Relaxed point defects in SnSi9 (I-4)

Each is one defect in a periodic cell, named by the atoms that it adds and removes. Nearby atoms may have rearranged, and its site needn't be the most stable one. Unless it was free, the lattice is the bulk crystal's, which may come from another functional.

One interstitial Si atom (Si46Sn5, charge -2), loosely relaxed in r2SCAN:
51
Lattice="0 8.7688 -5.5536 8.7688 0 -5.5536 -4.3844 -4.3844 -8.3303" pbc="T T T"
Si 3.546 1.763 -16.586
Si 5.42 2.504 -15.369
Si 0.047 4.334 -15.304
Si 1.898 0.9 -15.149
Si 2.704 -0.928 -13.9
Si 0.878 2.613 -13.904
Sn -4.345 4.361 -13.872
Sn 3.777 5.262 -13.306
Si 5.499 3.212 -13.182
Si 0.929 -1.888 -12.658
Si -0.921 1.831 -12.632
Si 4.444 -0.062 -12.546
Si -2.463 5.284 -12.389
Si 2.382 3.387 -12.304
Si 6.4 5.251 -12.341
Si 1.72 -3.525 -11.177
Si 3.632 1.743 -11.204
Si 5.259 6.975 -11.165
Si 5.316 -1.748 -11.13
Sn 0.053 -0.016 -11.129
Si -1.669 3.479 -11.121
Si 1.673 5.25 -11.063
Si 7.198 3.493 -10.98
Si 3.403 -2.439 -9.997
Si 5.376 2.535 -9.833
Si 3.456 6.217 -9.846
Si 1.895 1.036 -9.658
Si -0.033 4.424 -9.692
Si -1.741 -1.075 -9.619
Si 6.928 7.806 -9.625
Si 2.669 -0.801 -8.42
Si -2.616 0.713 -8.423
Si 0.851 2.702 -8.352
Si -0.78 -2.754 -8.318
Si 6.119 0.876 -8.338
Sn 4.392 4.371 -8.318
Si -0.861 6.128 -8.324
Si 2.691 7.867 -8.349
Si 1.034 -1.895 -7.089
Si 7.883 1.828 -7.071
Si -1.046 1.959 -7.143
Si 0.965 6.889 -7.054
Si 4.398 -0.021 -6.976
Si 2.502 3.433 -6.831
Sn -0.009 0.016 -5.666
Si 3.502 1.69 -5.585
Si 1.705 5.242 -5.535
Si -1.836 -0.929 -4.062
Si 1.861 0.892 -4.086
Si 0.076 4.399 -4.032
Si 0.957 2.619 -2.759

One interstitial Si atom (Si46Sn5, charge -4), loosely relaxed in r2SCAN:
51
Lattice="0 8.7688 -5.5536 8.7688 0 -5.5536 -4.3844 -4.3844 -8.3303" pbc="T T T"
Si 3.471 1.725 -16.633
Si 5.297 2.523 -15.38
Si -0.012 4.323 -15.343
Si 1.867 0.908 -15.1
Si 0.887 2.664 -13.865
Sn 4.339 4.393 -13.882
Si 2.633 -0.91 -13.815
Si 0.819 -1.915 -12.642
Si -0.937 1.846 -12.601
Si 4.373 -0.001 -12.477
Si -2.497 5.31 -12.418
Si 2.506 3.418 -12.345
Si 6.199 5.241 -12.322
Si 1.661 5.275 -11.157
Si 1.694 -3.503 -11.125
Si 5.377 -1.692 -11.127
Sn -0.009 -0.019 -11.085
Si 3.496 1.7 -11.065
Si -1.729 3.502 -11.122
Si 5.236 7.022 -11.094
Si 7.028 3.461 -11.04
Si 3.524 -2.53 -9.948
Si 5.305 2.467 -9.763
Si 3.406 6.187 -9.845
Si -0.033 4.414 -9.743
Si 1.848 0.932 -9.558
Si 6.876 7.823 -9.591
Si -1.887 -0.866 -9.524
Si 6.942 -0.93 -9.515
Si -0.913 -2.738 -8.444
Si 2.713 -0.956 -8.425
Si 6.055 0.836 -8.271
Si -2.691 0.933 -8.273
Si 0.839 2.718 -8.348
Sn 4.374 4.365 -8.288
Si -0.959 6.036 -8.283
Si 2.622 7.759 -8.334
Si 0.948 -2.008 -7.274
Si -0.96 1.924 -7.056
Si 0.891 6.841 -7.077
Si 7.789 1.847 -7.002
Si 4.329 -0.043 -6.925
Si 2.475 3.447 -6.803
Sn 0.803 0.294 -6.182
Si 3.272 1.596 -5.599
Sn -0.005 8.721 -5.552
Si 1.673 5.246 -5.504
Si -0.043 4.388 -4.114
Si 0.448 -0.401 -3.799
Si 2.3 1.249 -3.469
Si 0.811 2.788 -2.63

One interstitial Si atom (Si46Sn5, charge -1, atomic moments summing to 0.3 μB), loosely relaxed in r2SCAN:
51
Lattice="0 8.7688 -5.5536 8.7688 0 -5.5536 -4.3844 -4.3844 -8.3303" pbc="T T T"
Si 3.551 1.738 -16.612
Si 5.405 2.49 -15.363
Si 0.047 4.333 -15.296
Si 1.901 0.902 -15.156
Si 2.715 -0.917 -13.908
Si 0.912 2.626 -13.899
Sn -4.345 4.366 -13.88
Sn 3.811 5.361 -13.321
Si 5.295 3.148 -13.123
Si 0.944 -1.876 -12.658
Si -0.905 1.847 -12.619
Si 4.454 -0.045 -12.547
Si -2.469 5.281 -12.386
Si 2.482 3.394 -12.33
Si 6.342 5.26 -12.34
Si 1.71 -3.522 -11.176
Si 3.61 1.71 -11.166
Si 5.323 -1.737 -11.145
Sn 0.049 -0.016 -11.131
Si -1.675 3.487 -11.103
Si 7.153 3.458 -11.059
Si 1.702 5.246 -11.085
Si 5.271 7.012 -11.131
Si 3.398 -2.405 -10.025
Si 5.367 2.522 -9.828
Si 3.462 6.224 -9.84
Si -0.019 4.418 -9.698
Si -1.753 -1.07 -9.63
Si 6.922 -0.935 -9.604
Si 1.873 1.03 -9.647
Si 6.943 7.815 -9.613
Si 2.657 -0.79 -8.414
Si -2.587 0.736 -8.42
Si -0.798 -2.752 -8.326
Si 6.118 0.875 -8.333
Si 0.865 2.705 -8.343
Sn 4.402 4.373 -8.326
Si -0.884 6.108 -8.33
Si 2.688 7.864 -8.344
Si 1.014 -1.895 -7.091
Si 7.882 1.832 -7.074
Si -0.953 1.852 -7.099
Si 0.948 6.885 -7.058
Si 4.394 -0.009 -6.97
Si 2.521 3.441 -6.834
Sn 0.018 -0.033 -5.604
Si 3.511 1.703 -5.582
Si 1.731 5.254 -5.549
Si 1.878 0.9 -4.074
Si 0.072 4.39 -4.099
Si 0.94 2.629 -2.776

One interstitial Si atom (Si91Sn10, charge +2), relaxed in r2SCAN:
101
Lattice="-8.7688 -8.7688 -5.5536 -13.1532 4.3844 -2.7768 8.7688 0 -11.1071" pbc="T T T"
Si -11.284 -3.463 -17.951
Si -10.482 -5.26 -16.669
Si -7.046 -3.517 -16.672
Si -5.258 -7.049 -16.648
Si -3.445 -6.244 -15.394
Si -5.32 -2.538 -15.404
Si -8.757 -4.396 -15.288
Si -10.665 -0.956 -15.209
Si -6.874 0.957 -15.205
Si -2.679 -7.884 -13.887
Si -7.897 -6.093 -13.868
Si 0.822 -6.121 -13.947
Sn -13.151 -4.383 -13.89
Sn -4.383 -4.385 -13.881
Si -9.651 -2.7 -13.88
Si -0.877 -2.671 -13.877
Si -6.061 -0.888 -13.886
Si -8.76 0.002 -13.893
Si -2.664 0.881 -13.891
Si -0.948 -6.912 -12.612
Si -7.81 -1.895 -12.56
Si 0.939 -1.844 -12.632
Si -0.934 1.86 -12.614
Si -4.367 0.011 -12.482
Si -15.003 -5.318 -12.369
Si -6.238 -5.337 -12.379
Si -11.303 -3.448 -12.369
Si -2.525 -3.443 -12.382
Si -6.232 3.453 -12.364
Si -5.255 -7.054 -11.089
Si -10.477 -5.264 -11.114
Si -1.719 -5.255 -11.122
Si -15.823 -3.505 -11.117
Si 1.681 -3.492 -11.115
Si -12.291 -1.716 -11.108
Si -3.505 -1.716 -11.101
Si 5.272 -1.673 -11.1
Sn 0.002 0.004 -11.103
Si -5.249 1.722 -11.097
Si -7.022 -3.56 -11.047
Sn -8.765 0 -10.965
Si -12.215 -6.242 -9.839
Si -3.44 -6.244 -9.837
Si -14.095 -2.537 -9.843
Si -5.307 -2.519 -9.82
Si 3.426 -2.49 -9.785
Si -3.436 2.527 -9.836
Si -17.534 -4.389 -9.729
Si -8.781 -4.4 -9.703
Si -0.016 -4.394 -9.715
Si -6.909 -7.83 -9.599
Si -10.681 -0.969 -9.567
Si -1.859 -0.938 -9.604
Si -6.86 0.964 -9.558
Si 1.856 0.953 -9.604
Si -14.848 -0.876 -8.353
Si -7.891 -6.104 -8.317
Sn -13.153 -4.385 -8.331
Sn -4.372 -4.389 -8.325
Si -18.416 -2.676 -8.344
Si -9.651 -2.682 -8.313
Si -0.878 -2.668 -8.326
Si -6.087 -0.877 -8.32
Si 2.641 -0.819 -8.276
Si -11.431 0.887 -8.329
Si -2.666 0.878 -8.342
Si -7.887 2.686 -8.307
Si -9.71 -6.907 -7.057
Si -16.57 -1.908 -7.108
Si -7.838 -1.853 -7.069
Si -9.702 1.86 -7.055
Si -0.943 1.859 -7.065
Si 0.92 -1.867 -7.048
Si -13.139 -0.016 -6.953
Si -4.375 0.011 -6.944
Si 4.398 0.008 -6.925
Si -15.012 -5.331 -6.831
Si -6.243 -5.32 -6.829
Si -11.305 -3.446 -6.821
Si -2.518 -3.445 -6.823
Si -10.49 -5.257 -5.564
Si -7.064 -3.503 -5.578
Si -3.495 -1.698 -5.564
Sn -8.768 0.001 -5.55
Sn 0.004 0.013 -5.552
Si -13.975 1.737 -5.608
Si -10.476 3.513 -5.566
Si -12.268 -1.706 -5.541
Si -5.255 1.715 -5.544
Si -5.347 -2.472 -4.332
Si -12.199 2.523 -4.287
Si -8.78 -4.369 -4.186
Si -1.868 -0.924 -4.054
Si -6.911 0.948 -4.052
Si -10.625 -0.936 -4.041
Sn -4.384 -4.384 -2.927
Si -6.098 -0.859 -2.788
Si -2.665 0.886 -2.782
Si -7.896 2.676 -2.774
Si -4.394 0.016 -1.4
Sn 0.001 -0.003 -0.017
